Relaxed crystal structures

Zr6Fe17Ir6 (Fm-3m), relaxed in r2SCAN:
{"group": "Fm-3m", "cell": {"a": 12.036}, "sites": [["Zr", "24e", 0.2067, 0, 0], ["Fe", "4b", 0.5, 0.5, 0.5], ["Ir", "24d", 0, 0.25, 0.25], ["Fe", "32f", 0.3786, 0.3786, 0.3786], ["Fe", "32f", 0.1739, 0.1739, 0.1739]]}

ThZrFe4 (F-43m), relaxed in r2SCAN:
{"group": "F-43m", "cell": {"a": 7.297}, "sites": [["Th", "4a", 0, 0, 0], ["Zr", "4c", 0.25, 0.25, 0.25], ["Fe", "16e", 0.6243, 0.6243, 0.6243]]}

ZrFe5Pt4 (P4/m), relaxed in r2SCAN:
{"group": "P4/m", "cell": {"a": 6.132, "c": 3.841}, "sites": [["Zr", "1a", 0, 0, 0], ["Fe", "4j", 0.4136, 0.2162, 0], ["Fe", "1d", 0.5, 0.5, 0.5], ["Pt", "4k", 0.1065, 0.3115, 0.5]]}

ZrFe4Pt (F-43m), relaxed in r2SCAN:
{"group": "F-43m", "cell": {"a": 6.922}, "sites": [["Zr", "4a", 0, 0, 0], ["Pt", "4c", 0.25, 0.25, 0.25], ["Fe", "16e", 0.6246, 0.6246, 0.6246]]}

Hf2ZrFe5 (R-3m), relaxed in r2SCAN:
{"group": "R-3m", "cell": {"a": 10.079, "c": 12.378}, "sites": [["Zr", "3a", 0, 0, 0], ["Zr", "6c", 0, 0, 0.3764], ["Hf", "18h", 0.8284, 0.1716, 0.042], ["Fe", "9e", 0.5, 0, 0], ["Fe", "18h", 0.0865, 0.9135, 0.1701], ["Fe", "18g", 0.25, 0, 0.5]]}

Hf9Zr4Fe23 (P31m), relaxed in r2SCAN:
{"group": "P31m", "cell": {"a": 8.718, "c": 8.176}, "sites": [["Zr", "1a", 0, 0, 0], ["Hf", "3c", 0.659, 0, 0.0644], ["Hf", "3c", 0.3412, 0, 0.9392], ["Hf", "3c", 0.6667, 0, 0.4399], ["Zr", "3c", 0.3336, 0, 0.5621], ["Fe", "1a", 0, 0, 0.5008], ["Fe", "2b", "1/3", "2/3", 0.001], ["Fe", "2b", "1/3", "2/3", 0.501], ["Fe", "3c", 0.1724, 0, 0.2569], ["Fe", "3c", 0.8269, 0, 0.7448], ["Fe", "6d", 0.5002, 0.6667, 0.2515], ["Fe", "6d", 0.4995, 0.3334, 0.7512]]}

Hf9Zr4Fe23 (C2/m), relaxed in r2SCAN:
{"group": "C2/m", "cell": {"a": 8.695, "b": 15.067, "c": 8.713, "beta": 109.44}, "sites": [["Hf", "2a", 0, 0, 0], ["Hf", "4i", 0.6811, 0, 0.0644], ["Hf", "8j", 0.1915, 0.1701, 0.0637], ["Hf", "4i", 0.1869, 0, 0.5628], ["Zr", "8j", 0.1879, 0.3337, 0.5622], ["Fe", "4g", 0, 0.3336, 0], ["Fe", "2d", 0, 0.5, 0.5], ["Fe", "4h", 0, 0.1674, 0.5], ["Fe", "4i", 0.2573, 0, 0.2562], ["Fe", "8j", 0.2495, 0.3335, 0.2493], ["Fe", "8j", -0.0013, 0.0857, 0.2569], ["Fe", "8j", 0.0008, 0.417, 0.2495], ["Fe", "8j", -0.0006, 0.2504, 0.2486]]}

Hf9Zr4Fe23 (Amm2), relaxed in r2SCAN:
{"group": "Amm2", "cell": {"a": 8.19, "b": 15.105, "c": 8.738}, "sites": [["Hf", "2a", 0, 0, 0.167], ["Hf", "4c", 0.188, 0, 0.666], ["Hf", "8f", 0.1933, 0.171, 0.1685], ["Hf", "4c", 0.3175, 0, 0.3379], ["Zr", "8f", 0.3115, 0.3346, 0.3347], ["Fe", "4d", 0, 0.0854, 0.909], ["Fe", "4d", 0, 0.0856, 0.423], ["Fe", "4d", 0, 0.3327, 0.1675], ["Fe", "4d", 0, 0.2497, 0.917], ["Fe", "2b", 0.5, 0, 0.83], ["Fe", "4e", 0.5, 0.3333, 0.8336], ["Fe", "4e", 0.5, 0.0837, 0.0867], ["Fe", "4e", 0.5, 0.4175, 0.0829], ["Fe", "4e", 0.5, 0.2501, 0.0843], ["Fe", "4c", 0.2587, 0, 0.9958], ["Fe", "8f", 0.2504, 0.3336, 0.0004]]}
